Relaxed structures from a DFT study of these cases:
- bis(ethylbenzene)molybdenum adsorbed on a full inhibitor layer of (dimethylamino)trimethylsilane (bound by SiMe3(NMe2) → SiC5H14N* + ½ H2; 2.0 per nm²) on bare Mo(110)
- the reaction Mo(PhEt)2 → C16H19Mo* + H* (by C-H scission; Mo(PhEt)2 = bis(ethylbenzene)molybdenum) at a full inhibitor layer of (dimethylamino)trimethylsilane (bound by SiMe3(NMe2) → SiC5H14N* + ½ H2; 2.0 per nm²) on bare Mo(110)
- bis(ethylbenzene)molybdenum adsorbed on a full inhibitor layer of (dimethylamino)trimethylsilane (bound by SiMe3(NMe2) → SiC5H14N* + ½ H2; 2.0 per nm²), less one molecule per cell, on bare Mo(110)
- the reaction Mo(PhEt)2 → C16H19Mo* + H* (by C-H scission; Mo(PhEt)2 = bis(ethylbenzene)molybdenum) at a full inhibitor layer of (dimethylamino)trimethylsilane (bound by SiMe3(NMe2) → SiC5H14N* + ½ H2; 2.0 per nm²), less one molecule per cell, on bare Mo(110)

They can include metastable forms and reference structures, such as a clean host or a free molecule. Learned potentials proposed many of the starting structures, and made any amorphous part.

A slab (C31H62Mo89N3Si3), relaxed in r2SCAN+rVV10 with the first 44 atoms held:
188
Lattice="12.9631 0 0 -6.1003 11.8623 0 0 0 32.5" pbc="T T F"
Mo 6.482 0 6
Mo 9.15 0.539 6
Mo 11.819 1.078 6
Mo 1.525 1.618 6
Mo 4.194 2.157 6
Mo 6.863 2.696 6
Mo 9.532 3.235 6
Mo -0.762 3.774 6
Mo 1.906 4.314 6
Mo 4.575 4.853 6
Mo 7.244 5.392 6
Mo -3.05 5.931 6
Mo -0.381 6.47 6
Mo 2.288 7.01 6
Mo 4.957 7.549 6
Mo 7.625 8.088 6
Mo -2.669 8.627 6
Mo 0 9.166 6
Mo 2.669 9.706 6
Mo 5.338 10.245 6
Mo -4.957 10.784 6
Mo -2.288 11.323 6
Mo 0 0 8.223
Mo 2.669 0.539 8.223
Mo 5.338 1.078 8.223
Mo 8.007 1.618 8.223
Mo 10.676 2.157 8.223
Mo 0.381 2.696 8.223
Mo 3.05 3.235 8.223
Mo 5.719 3.774 8.223
Mo 8.388 4.314 8.223
Mo -1.906 4.853 8.223
Mo 0.763 5.392 8.223
Mo 3.431 5.931 8.223
Mo 6.1 6.47 8.223
Mo 8.769 7.01 8.223
Mo -1.525 7.549 8.223
Mo 1.144 8.088 8.223
Mo 3.813 8.627 8.223
Mo 6.482 9.166 8.223
Mo -3.813 9.706 8.223
Mo -1.144 10.245 8.223
Mo 1.525 10.784 8.223
Mo 4.194 11.323 8.223
Mo 11.814 1.064 10.45
Mo -0.74 3.771 10.433
Mo 4.958 7.55 10.448
Mo 7.62 8.099 10.433
Mo 6.473 0 10.464
Mo 9.148 0.541 10.458
Mo 1.537 1.623 10.474
Mo 4.201 2.138 10.462
Mo 6.869 2.702 10.46
Mo 9.536 3.242 10.452
Mo 1.906 4.308 10.458
Mo 4.579 4.848 10.455
Mo 7.252 5.402 10.473
Mo -3.047 5.93 10.453
Mo -0.381 6.475 10.454
Mo 2.3 7.026 10.461
Mo -2.672 8.633 10.474
Mo 0 9.174 10.458
Mo 2.672 9.712 10.468
Mo 5.335 10.222 10.46
Mo -4.945 10.794 10.473
Mo -2.291 11.341 10.462
Mo 12.944 0.011 12.596
Mo 5.359 1.14 12.584
Mo 8.044 1.683 12.59
Mo 10.675 2.163 12.575
Mo 0.319 2.648 12.591
Mo 3.002 3.302 12.61
Mo 5.708 3.816 12.592
Mo -1.926 4.885 12.595
Mo 0.796 5.381 12.61
Mo 3.463 5.973 12.566
Mo 6.103 6.449 12.581
Mo 8.813 6.998 12.634
Mo -1.481 7.585 12.642
Mo 1.147 8.095 12.616
Mo 6.508 9.157 12.556
Mo -3.842 9.673 12.581
Mo -1.074 10.217 12.641
Mo 1.565 10.794 12.613
Mo 4.169 11.353 12.643
Mo 2.654 0.579 12.742
Mo 8.388 4.313 12.682
Mo 3.824 8.591 12.738
H -2.691 10.812 13.62
C 1.456 3.631 14.33
C 9.449 5.35 14.371
H -2.37 5.285 14.502
C -0.59 8.614 14.46
C 2.861 11.248 14.549
H 0.483 3.062 14.554
H 9.257 6.454 14.609
H -0.62 9.744 14.608
H 1.212 4.661 14.717
H 0.497 8.41 14.664
H 1.892 10.699 14.732
H 5.013 1.737 14.897
H 8.796 0.39 14.959
H 6.195 8.458 15.136
N 3.001 1.132 15.191
N 4.059 8.591 15.164
H 6.405 10.693 15.179
H -1.323 11.847 15.163
H 2.924 6.81 15.295
H 5.331 6.918 15.254
C 4.441 0.98 15.463
H 4.622 4.058 15.5
C 5.328 7.964 15.582
H -2.405 8.342 15.6
H -3.519 10.961 15.584
Si 2.454 2.811 15.677
H -1.308 6.958 15.658
C -1.353 8.049 15.688
H 2.027 8.277 15.702
Si 3.975 10.317 15.717
H 1.213 0.183 15.805
C 2.991 7.783 15.795
H 6.672 2.98 15.869
C 2.285 0.084 15.952
H 11.764 0.22 15.961
C 5.701 10.99 15.962
H 7.327 1.37 16.141
Si 9.007 4.646 16.075
H 6.624 5.304 16.079
N 8.733 2.934 16.219
C 3.881 3.857 16.277
H 4.686 1.119 16.527
C 7.4 2.42 16.455
H 10.753 2.417 16.495
H 9.618 1.076 16.566
H -1.538 4.668 16.641
H 3.469 4.823 16.586
H 7.648 6.638 16.594
C 7.496 5.558 16.684
H 5.438 7.979 16.679
C 9.76 2.121 16.838
H -1.677 10.501 16.839
H 0.403 2.072 16.93
H 3.195 7.629 16.863
H 6.092 10.656 16.93
H 2.511 0.145 17.024
C -0.782 8.538 16.999
H 4.378 3.418 17.147
C -2.455 4.991 17.145
C 1.307 2.641 17.158
H 0.994 3.649 17.449
H -2.35 6.055 17.367
C -1.01 9.876 17.418
H 2.175 10.046 17.439
C 3.236 10.293 17.443
H 7.107 2.467 17.519
H 0.211 6.681 17.505
H 7.267 5.323 17.728
C 0.056 7.716 17.796
H -4.602 9.656 17.804
H 9.745 2.173 17.941
H 3.343 11.274 17.913
H 1.786 2.182 18.027
H 10.455 4.453 18.094
H 3.745 9.571 18.089
H 8.819 7.132 18.527
C -0.356 10.408 18.56
H -5.663 11.715 18.642
C -4.813 9.739 18.876
H -0.524 11.439 18.853
C 0.695 8.231 18.957
H 7.182 9.243 19.027
Mo -1.515 8.584 19.226
H -3.985 11.722 19.178
C -3.569 7.583 19.327
C 0.506 9.587 19.325
C -4.94 11.201 19.276
H 1.34 7.592 19.55
C -3.769 8.955 19.637
H -2.524 5.747 19.83
C -2.659 6.792 20.074
H 0.999 9.985 20.204
H -5.271 11.302 20.312
C -2.999 9.527 20.679
H -3.107 10.576 20.92
C -1.909 7.371 21.119
C -2.063 8.748 21.41
H -1.19 6.775 21.668
H -1.472 9.209 22.192

A slab (C15H42Mo88N3Si3), relaxed in r2SCAN+rVV10 with the first 44 atoms held:
151
Lattice="12.9631 0 0 -6.1003 11.8623 0 0 0 25" pbc="T T F"
Mo 6.482 0 6
Mo 9.15 0.539 6
Mo 11.819 1.078 6
Mo 1.525 1.618 6
Mo 4.194 2.157 6
Mo 6.863 2.696 6
Mo 9.532 3.235 6
Mo -0.762 3.774 6
Mo 1.906 4.314 6
Mo 4.575 4.853 6
Mo 7.244 5.392 6
Mo -3.05 5.931 6
Mo -0.381 6.47 6
Mo 2.288 7.01 6
Mo 4.957 7.549 6
Mo 7.625 8.088 6
Mo -2.669 8.627 6
Mo 0 9.166 6
Mo 2.669 9.706 6
Mo 5.338 10.245 6
Mo -4.957 10.784 6
Mo -2.288 11.323 6
Mo 0 0 8.223
Mo 2.669 0.539 8.223
Mo 5.338 1.078 8.223
Mo 8.007 1.618 8.223
Mo 10.676 2.157 8.223
Mo 0.381 2.696 8.223
Mo 3.05 3.235 8.223
Mo 5.719 3.774 8.223
Mo 8.388 4.314 8.223
Mo -1.906 4.853 8.223
Mo 0.763 5.392 8.223
Mo 3.431 5.931 8.223
Mo 6.1 6.47 8.223
Mo 8.769 7.01 8.223
Mo -1.525 7.549 8.223
Mo 1.144 8.088 8.223
Mo 3.813 8.627 8.223
Mo 6.482 9.166 8.223
Mo -3.813 9.706 8.223
Mo -1.144 10.245 8.223
Mo 1.525 10.784 8.223
Mo 4.194 11.323 8.223
Mo -0.742 3.768 10.439
Mo 4.965 7.548 10.445
Mo 7.619 8.109 10.438
Mo 9.145 0.538 10.467
Mo 11.807 1.063 10.456
Mo 1.534 1.618 10.47
Mo 4.198 2.133 10.458
Mo 6.875 2.709 10.473
Mo 9.536 3.245 10.463
Mo 1.908 4.308 10.457
Mo 4.58 4.845 10.459
Mo 7.255 5.406 10.477
Mo -3.049 5.927 10.455
Mo -0.378 6.469 10.452
Mo 2.298 7.025 10.464
Mo -2.677 8.63 10.464
Mo -0.006 9.169 10.455
Mo 2.679 9.713 10.472
Mo 5.333 10.224 10.457
Mo -4.947 10.804 10.466
Mo -2.293 11.32 10.458
Mo 0.378 11.859 10.458
Mo 3.47 5.958 12.549
Mo 5.325 1.093 12.563
Mo 8.037 1.673 12.597
Mo 10.676 2.176 12.596
Mo 0.323 2.651 12.583
Mo 3.007 3.286 12.612
Mo 5.716 3.803 12.588
Mo -1.934 4.888 12.599
Mo 0.792 5.383 12.625
Mo 6.108 6.466 12.59
Mo 8.799 7.002 12.621
Mo -1.463 7.601 12.586
Mo 1.149 8.068 12.6
Mo 6.493 9.173 12.563
Mo -3.799 9.697 12.593
Mo -1.141 10.24 12.596
Mo 1.493 10.757 12.596
Mo 6.843 11.861 12.584
Mo 2.669 0.552 12.738
Mo 8.39 4.325 12.704
Mo 3.824 8.62 12.733
Mo 4.146 11.347 12.653
C 1.491 3.532 14.362
C 9.452 5.439 14.369
H -2.376 5.32 14.534
H 9.337 6.575 14.542
C 2.759 11.363 14.496
H 0.52 2.97 14.586
H 1.728 10.91 14.652
H 1.28 4.549 14.782
H 8.746 0.504 14.932
N 2.878 0.912 15.146
H 4.999 1.131 15.132
H 2.205 7.001 15.126
H 1.45 8.609 15.128
N 3.584 8.601 15.143
H 10.194 2.134 15.2
H 6.164 10.391 15.317
H 7.437 2.164 15.398
H 4.907 3.467 15.382
H 4.539 6.742 15.419
H -3.993 10.823 15.406
H -1.695 11.333 15.375
H 0.898 0.247 15.484
C 2.283 8.015 15.533
H 5.622 8.127 15.48
C 4.226 0.521 15.619
Si 2.536 2.644 15.639
Si 3.691 10.318 15.721
H 6.495 5.338 15.787
C 4.635 7.772 15.773
C -4.187 11.836 15.769
C 4.102 3.542 16.115
Si 8.924 4.974 16.136
C 5.468 10.77 16.068
H 5.554 11.861 16.058
C 10.118 2.519 16.242
H 3.856 4.604 16.214
C 7.704 2.491 16.422
H 11.007 3.13 16.416
H 7.307 6.781 16.391
N 8.915 3.279 16.475
C 7.247 5.694 16.495
H 2.168 7.968 16.624
H 4.326 0.652 16.708
H 6.86 3.067 16.8
H 10.162 1.652 16.914
H 4.55 7.779 16.87
H -4.106 11.844 16.864
H 7.812 1.593 17.044
H 0.541 2.137 17.086
H 4.466 3.193 17.086
H -1.751 5.387 17.065
H -2.717 6.854 17.054
H 5.773 10.411 17.057
C 1.525 2.591 17.223
C -2.756 5.777 17.244
H 1.746 10.326 17.322
C 2.832 10.42 17.393
H 6.915 5.465 17.511
H 1.37 3.622 17.555
H 3.049 11.397 17.834
H 2.034 2.061 18.032
H 3.196 9.666 18.098
H 9.967 5.624 18.299

A slab (C31H62Mo89N3Si3), relaxed in r2SCAN+rVV10 with the first 44 atoms held:
188
Lattice="12.9631 0 0 -6.1003 11.8623 0 0 0 32.5" pbc="T T F"
Mo 6.482 0 6
Mo 9.15 0.539 6
Mo 11.819 1.078 6
Mo 1.525 1.618 6
Mo 4.194 2.157 6
Mo 6.863 2.696 6
Mo 9.532 3.235 6
Mo -0.762 3.774 6
Mo 1.906 4.314 6
Mo 4.575 4.853 6
Mo 7.244 5.392 6
Mo -3.05 5.931 6
Mo -0.381 6.47 6
Mo 2.288 7.01 6
Mo 4.957 7.549 6
Mo 7.625 8.088 6
Mo -2.669 8.627 6
Mo 0 9.166 6
Mo 2.669 9.706 6
Mo 5.338 10.245 6
Mo -4.957 10.784 6
Mo -2.288 11.323 6
Mo 0 0 8.223
Mo 2.669 0.539 8.223
Mo 5.338 1.078 8.223
Mo 8.007 1.618 8.223
Mo 10.676 2.157 8.223
Mo 0.381 2.696 8.223
Mo 3.05 3.235 8.223
Mo 5.719 3.774 8.223
Mo 8.388 4.314 8.223
Mo -1.906 4.853 8.223
Mo 0.763 5.392 8.223
Mo 3.431 5.931 8.223
Mo 6.1 6.47 8.223
Mo 8.769 7.01 8.223
Mo -1.525 7.549 8.223
Mo 1.144 8.088 8.223
Mo 3.813 8.627 8.223
Mo 6.482 9.166 8.223
Mo -3.813 9.706 8.223
Mo -1.144 10.245 8.223
Mo 1.525 10.784 8.223
Mo 4.194 11.323 8.223
Mo 9.146 0.554 10.428
Mo -0.773 3.779 10.435
Mo 1.925 4.276 10.434
Mo 7.232 5.404 10.449
Mo -0.353 6.476 10.436
Mo 2.304 6.984 10.436
Mo -0.04 9.183 10.431
Mo 5.333 10.231 10.446
Mo -2.282 11.31 10.447
Mo 6.491 0.009 10.476
Mo 11.812 1.073 10.469
Mo 1.532 1.61 10.459
Mo 4.189 2.136 10.474
Mo 6.867 2.711 10.457
Mo 9.527 3.227 10.48
Mo 4.581 4.848 10.457
Mo -3.044 5.942 10.488
Mo 4.958 7.549 10.474
Mo 7.639 8.076 10.457
Mo -2.668 8.638 10.456
Mo 2.673 9.715 10.456
Mo -4.964 10.792 10.456
Mo 5.319 1.1 12.575
Mo 10.71 2.075 12.583
Mo 0.395 2.654 12.61
Mo 3.071 3.264 12.645
Mo 5.709 3.801 12.575
Mo 8.451 4.306 12.633
Mo -1.904 4.837 12.648
Mo 0.771 5.33 12.597
Mo 3.363 5.95 12.616
Mo 6.1 6.447 12.616
Mo 8.797 7.002 12.623
Mo 1.163 8.179 12.588
Mo 6.43 9.173 12.591
Mo -3.804 9.737 12.571
Mo 1.549 10.858 12.589
Mo 4.201 11.259 12.604
Mo -6.075 11.847 12.583
Mo 2.637 0.645 12.679
Mo 7.966 1.668 12.715
Mo -1.496 7.474 12.727
Mo 3.816 8.611 12.681
Mo -1.157 10.289 12.706
C 4.806 9.635 14.429
C 1.981 2.121 14.485
Mo 0.725 7.003 14.522
C -2.658 7.899 14.546
C -2.518 9.378 14.452
H 0.968 2.678 14.562
C 9.506 4.549 14.607
H 5.939 9.596 14.564
H -3.502 9.914 14.609
H 4.573 10.732 14.631
H -2.331 4.543 14.702
H 10.703 1.256 14.84
H 2.677 2.941 14.815
H -3.669 7.555 14.847
H 12.626 0.228 14.908
H 6.546 6.655 14.902
H 6.47 3.705 15.037
H -5.243 10.77 15.046
N 7.79 2.042 15.08
H 5.668 2.114 15.063
H 9.176 5.456 15.128
C -1.536 7.201 15.209
C -1.453 10.054 15.173
H -1.582 11.121 15.331
H 6.937 0.151 15.352
H 8.702 0.171 15.447
H 4.941 6.045 15.423
C 6.519 2.688 15.455
H -1.758 6.193 15.536
H 2.89 6.921 15.478
H 2.038 8.521 15.542
C -5.68 11.622 15.568
C 7.799 0.716 15.721
C 10.653 1.944 15.707
H 11.569 2.536 15.7
Si 9.17 3.061 15.655
C 5.872 6.483 15.785
H 0.918 4.728 15.857
Si 1.638 1.085 16.031
C -0.663 7.946 16.088
C 2.754 7.85 16.057
Si 4.377 8.792 16.068
C -0.619 9.348 16.052
H 7.602 8.495 16.239
H 3.324 4.57 16.29
H 6.391 5.735 16.399
H 6.72 11.25 16.426
H 6.415 2.753 16.547
N 5.649 7.694 16.531
H 10.66 1.304 16.595
H 1.268 10.161 16.628
N 3.069 0.391 16.747
H 4.026 2.256 16.739
H 7.726 0.796 16.817
C 1.294 4.934 16.861
H -0.255 7.433 16.952
C 6.903 8.221 17.046
C 0.254 10.077 17.036
C 2.655 4.818 17.112
H 2.424 7.618 17.071
H -3.85 10.352 17.119
H -0.114 11.099 17.124
H -0.07 2.561 17.23
H 3.343 10.704 17.245
C 3.961 1.359 17.358
C 8.78 3.605 17.414
C 4.201 10.056 17.445
H 4.975 0.952 17.458
C 0.801 1.959 17.476
H 8.016 4.386 17.452
H 5.069 10.705 17.569
C -3.238 11.106 17.617
H -0.647 5.317 17.709
H 7.399 7.464 17.667
H 6.732 9.102 17.665
H 9.693 4.025 17.848
H 5.069 4.221 17.864
C 0.421 5.255 17.894
H -2.28 10.637 17.857
H 0.458 1.153 18.136
H 1.48 2.587 18.051
H 8.459 2.786 18.063
H 3.63 1.669 18.363
C 3.178 5.017 18.39
H 5.116 5.881 18.4
H 0.84 8.482 18.415
C 0.345 9.454 18.427
H 4.015 9.549 18.395
C 4.664 4.905 18.617
H -3.723 11.378 18.57
H -0.646 9.313 18.865
H 0.921 10.104 19.089
C 0.924 5.465 19.172
C 2.289 5.346 19.417
H 6.169 4.292 20.04
C 5.088 4.438 20.004
H 0.252 5.712 19.986
H 4.609 3.493 20.268
H 2.661 5.505 20.422
H 4.835 5.167 20.775

A slab (C31H62Mo89N3Si3), relaxed in r2SCAN+rVV10 with the first 44 atoms held:
188
Lattice="12.9631 0 0 -6.1003 11.8623 0 0 0 32.5" pbc="T T F"
Mo 6.482 0 6
Mo 9.15 0.539 6
Mo 11.819 1.078 6
Mo 1.525 1.618 6
Mo 4.194 2.157 6
Mo 6.863 2.696 6
Mo 9.532 3.235 6
Mo -0.762 3.774 6
Mo 1.906 4.314 6
Mo 4.575 4.853 6
Mo 7.244 5.392 6
Mo -3.05 5.931 6
Mo -0.381 6.47 6
Mo 2.288 7.01 6
Mo 4.957 7.549 6
Mo 7.625 8.088 6
Mo -2.669 8.627 6
Mo 0 9.166 6
Mo 2.669 9.706 6
Mo 5.338 10.245 6
Mo -4.957 10.784 6
Mo -2.288 11.323 6
Mo 0 0 8.223
Mo 2.669 0.539 8.223
Mo 5.338 1.078 8.223
Mo 8.007 1.618 8.223
Mo 10.676 2.157 8.223
Mo 0.381 2.696 8.223
Mo 3.05 3.235 8.223
Mo 5.719 3.774 8.223
Mo 8.388 4.314 8.223
Mo -1.906 4.853 8.223
Mo 0.763 5.392 8.223
Mo 3.431 5.931 8.223
Mo 6.1 6.47 8.223
Mo 8.769 7.01 8.223
Mo -1.525 7.549 8.223
Mo 1.144 8.088 8.223
Mo 3.813 8.627 8.223
Mo 6.482 9.166 8.223
Mo -3.813 9.706 8.223
Mo -1.144 10.245 8.223
Mo 1.525 10.784 8.223
Mo 4.194 11.323 8.223
Mo 9.15 0.562 10.45
Mo 11.828 1.072 10.438
Mo 4.581 4.839 10.449
Mo 7.233 5.412 10.422
Mo -0.357 6.452 10.448
Mo 7.635 8.076 10.425
Mo -2.662 8.639 10.434
Mo 5.33 10.243 10.438
Mo -4.951 10.795 10.444
Mo -2.266 11.319 10.423
Mo 6.493 0.007 10.466
Mo 1.527 1.619 10.462
Mo 4.188 2.128 10.477
Mo 6.868 2.708 10.456
Mo 9.527 3.22 10.463
Mo -0.783 3.762 10.471
Mo 1.924 4.282 10.457
Mo -3.043 5.938 10.476
Mo 2.294 7.011 10.491
Mo 4.951 7.552 10.485
Mo -0.014 9.143 10.466
Mo 2.656 9.696 10.493
Mo 12.927 0.052 12.537
Mo -3.878 9.784 12.499
Mo 5.315 1.088 12.581
Mo 5.745 3.785 12.566
Mo 8.415 4.305 12.564
Mo 0.73 5.341 12.63
Mo 6.172 6.497 12.588
Mo 8.786 7.029 12.591
Mo 6.439 9.217 12.588
Mo -1.142 10.281 12.631
Mo 1.51 10.769 12.575
Mo 4.216 11.328 12.605
Mo 2.657 0.602 12.683
Mo 7.955 1.565 12.71
Mo 10.637 2.182 12.673
Mo 0.39 2.654 12.659
Mo 3.058 3.25 12.66
Mo -1.841 4.86 12.724
Mo 3.397 5.925 12.659
Mo -1.572 7.581 12.66
Mo 3.842 8.638 12.695
Mo 1.179 7.98 12.761
H 4.141 4.384 13.742
C 9.839 3.581 14.341
H 8.905 4.281 14.449
C -1.701 8.924 14.425
C 4.937 9.836 14.354
H -2.065 10.028 14.408
C 2.095 1.941 14.494
C 3.008 7.501 14.472
C -2.86 7.977 14.459
H -3.869 8.466 14.556
H 6.042 9.764 14.596
H 1.034 2.327 14.662
H 3.206 6.425 14.717
H 4.658 10.882 14.663
H 2.728 2.817 14.807
H 10.633 4.257 14.779
Mo -0.408 6.467 14.8
H 6.813 6.72 14.786
H 1.954 7.655 14.842
H 5.242 5.853 15.02
H 5.683 1.571 15.112
N 7.808 1.559 15.083
H 6.438 3.184 15.187
H 0.858 11.499 15.165
H -3.959 10.352 15.271
H 2.633 11.532 15.279
H -0.116 4.383 15.429
H 9.574 6.069 15.391
C -2.618 6.834 15.385
C -0.61 8.645 15.398
H 0.216 9.351 15.378
C 6.524 2.147 15.522
C 6.005 6.451 15.527
Si 4.169 8.557 15.49
C 7.819 0.174 15.588
H 2.259 4.923 15.599
H -5.545 11.011 15.643
Si 9.248 2.476 15.711
H 11.129 0.822 15.783
C -4.497 10.999 15.958
Si 2.216 0.891 16.089
H 6.503 5.789 16.249
N 5.45 7.599 16.175
H -1.779 10.779 16.284
C 0.304 4.676 16.423
C 10.495 1.343 16.5
C 1.674 4.91 16.515
H 7.35 8.493 16.48
H 6.431 2.111 16.613
C -1.891 7.016 16.591
C -0.85 7.95 16.622
H 2.295 9.727 16.594
H 7.737 0.144 16.685
N 3.795 0.877 16.834
H 7.832 4.245 16.806
H 0.061 1.737 16.922
C 3.263 9.35 16.922
H 4.262 4.696 17.048
C 6.428 8.253 17.028
H -4.453 10.556 16.959
H 11.134 1.965 17.132
C 8.618 3.557 17.123
C -1.645 11.479 17.105
H 10.016 0.615 17.158
H -0.567 11.636 17.237
C 1.044 1.593 17.363
H -2.079 6.382 17.447
H 3.977 6.352 17.447
H 6.032 9.185 17.436
H 3.819 10.182 17.36
H 9.438 4.167 17.511
H -1.497 4.257 17.522
C -0.448 4.511 17.59
H 3.59 2.788 17.671
H 3.079 8.607 17.703
H 0.493 9.141 17.744
H 1.356 2.537 17.797
C 2.303 5.069 17.757
C 3.782 5.333 17.8
C 0.021 8.159 17.835
C 4.022 1.82 17.911
H 0.84 7.431 17.854
H 6.7 7.602 17.87
H 8.228 2.968 17.959
H -2.015 10.997 18.027
H 5.096 1.964 18.084
H 0.94 0.866 18.176
C 0.16 4.661 18.823
H 3.585 1.487 18.868
C 1.522 4.952 18.907
H 5.544 5.268 19.04
C 4.465 5.141 19.146
C -0.737 8.089 19.158
H -1.569 8.796 19.168
H -1.141 7.093 19.337
H 4.284 4.145 19.556
H -0.418 4.535 19.732
H 1.982 5.053 19.883
H 4.122 5.872 19.881
H -0.073 8.329 19.991

A slab (C26H48Mo89N2Si2), relaxed in r2SCAN+rVV10 with the first 44 atoms held:
167
Lattice="12.9631 0 0 -6.1003 11.8623 0 0 0 27.5" pbc="T T F"
Mo 6.482 0 6
Mo 9.15 0.539 6
Mo 11.819 1.078 6
Mo 1.525 1.618 6
Mo 4.194 2.157 6
Mo 6.863 2.696 6
Mo 9.532 3.235 6
Mo -0.762 3.774 6
Mo 1.906 4.314 6
Mo 4.575 4.853 6
Mo 7.244 5.392 6
Mo -3.05 5.931 6
Mo -0.381 6.47 6
Mo 2.288 7.01 6
Mo 4.957 7.549 6
Mo 7.625 8.088 6
Mo -2.669 8.627 6
Mo 0 9.166 6
Mo 2.669 9.706 6
Mo 5.338 10.245 6
Mo -4.957 10.784 6
Mo -2.288 11.323 6
Mo 0 0 8.223
Mo 2.669 0.539 8.223
Mo 5.338 1.078 8.223
Mo 8.007 1.618 8.223
Mo 10.676 2.157 8.223
Mo 0.381 2.696 8.223
Mo 3.05 3.235 8.223
Mo 5.719 3.774 8.223
Mo 8.388 4.314 8.223
Mo -1.906 4.853 8.223
Mo 0.763 5.392 8.223
Mo 3.431 5.931 8.223
Mo 6.1 6.47 8.223
Mo 8.769 7.01 8.223
Mo -1.525 7.549 8.223
Mo 1.144 8.088 8.223
Mo 3.813 8.627 8.223
Mo 6.482 9.166 8.223
Mo -3.813 9.706 8.223
Mo -1.144 10.245 8.223
Mo 1.525 10.784 8.223
Mo 4.194 11.323 8.223
Mo 6.479 0.005 10.447
Mo -0.748 3.782 10.431
Mo 4.587 4.833 10.426
Mo 4.959 7.531 10.446
Mo 7.613 8.106 10.421
Mo -0.019 9.177 10.421
Mo 9.154 0.548 10.461
Mo 11.813 1.077 10.46
Mo 1.524 1.619 10.461
Mo 4.164 2.123 10.482
Mo 6.883 2.71 10.475
Mo 9.539 3.246 10.483
Mo 1.914 4.316 10.491
Mo 7.255 5.394 10.484
Mo 9.894 5.911 10.465
Mo -0.376 6.466 10.476
Mo 2.292 7.007 10.469
Mo -2.675 8.611 10.459
Mo 2.657 9.717 10.457
Mo 5.32 10.247 10.459
Mo -4.936 10.794 10.481
Mo -2.303 11.312 10.457
Mo -1.143 10.245 12.53
Mo 5.337 1.07 12.557
Mo 8.035 1.616 12.57
Mo 10.713 2.143 12.596
Mo 0.371 2.657 12.597
Mo 3.079 3.243 12.604
Mo 5.693 3.773 12.566
Mo -1.957 4.849 12.604
Mo 6.075 6.454 12.553
Mo 8.784 6.957 12.599
Mo -1.473 7.603 12.562
Mo 1.145 8.126 12.641
Mo 6.498 9.181 12.591
Mo -3.819 9.652 12.606
Mo 1.495 10.774 12.555
Mo 4.215 11.295 12.647
Mo 6.831 11.807 12.587
Mo 3.442 5.914 12.671
Mo 3.818 8.664 12.704
Mo 2.662 0.504 12.833
Mo 0.762 5.448 12.764
Mo 8.39 4.309 12.854
C 1.919 2.257 14.352
C 9.58 5.639 14.397
H 0.008 5.001 14.548
C 5.114 8.725 14.486
H 0.918 2.771 14.563
H 2.671 3.053 14.641
H -2.262 5.531 14.561
H 9.395 6.757 14.567
Mo 2.335 6.963 14.715
H 6.168 9.079 14.679
C 4.05 9.716 14.662
H 7.424 1.488 14.828
H 5.682 3.096 14.787
H 5.577 6.615 14.831
H 4.396 10.767 14.829
H 1.72 10.984 14.923
C 4.791 7.37 14.981
H -0.74 7.398 15.12
H -2.887 9.502 15.088
H -1.087 11.045 15.127
N 7.714 3.555 15.161
C 0.643 5.705 15.232
H -4.577 10.052 15.213
N -3.128 11.59 15.216
H 9.101 1.95 15.273
H 6.612 11.688 15.323
H 4.725 0.905 15.393
H 5.982 4.767 15.355
C 8.049 2.162 15.458
C 6.293 3.733 15.467
C 2.899 9.276 15.483
C -3.558 10.233 15.567
C -1.734 11.765 15.647
Si 1.904 1.042 15.753
C -0.049 6.86 15.768
H 0.848 9.761 15.846
C 1.808 10.273 15.769
H 2.121 4.234 15.895
Si 8.836 4.776 15.851
C 0.207 0.387 16.145
H 10.816 3.326 16.128
C 1.54 5.093 16.192
C 4.037 7.236 16.19
H -0.459 1.227 16.366
H 7.276 6.648 16.377
C 3.087 8.247 16.444
H 7.804 1.908 16.498
H 6.051 3.395 16.487
H -3.522 10.059 16.652
H -1.629 11.611 16.732
C 10.191 3.917 16.806
H -0.938 9.126 16.838
H 4.181 6.404 16.867
C 7.826 5.9 16.955
H -2.784 7.529 17.05
C 2.073 11.076 17.044
H -5.862 11.601 17.026
H 2.995 11.658 16.964
C -0.026 7.214 17.121
H 3.518 2.343 17.171
C 2.584 1.798 17.33
H -2.127 4.676 17.259
H 2.432 8.171 17.306
H 1.248 11.762 17.251
C 1.535 5.444 17.543
H 9.824 3.263 17.601
H 7.103 5.34 17.553
H 8.476 6.432 17.649
C -0.874 8.353 17.61
H 1.851 2.503 17.73
H 2.174 10.409 17.902
C 0.747 6.479 18.027
C -2.284 7.879 17.955
H 2.762 1.039 18.097
H 2.186 4.899 18.221
H -2.887 8.68 18.388
H -0.406 8.809 18.488
H -2.253 7.051 18.667
H 0.754 6.742 19.078
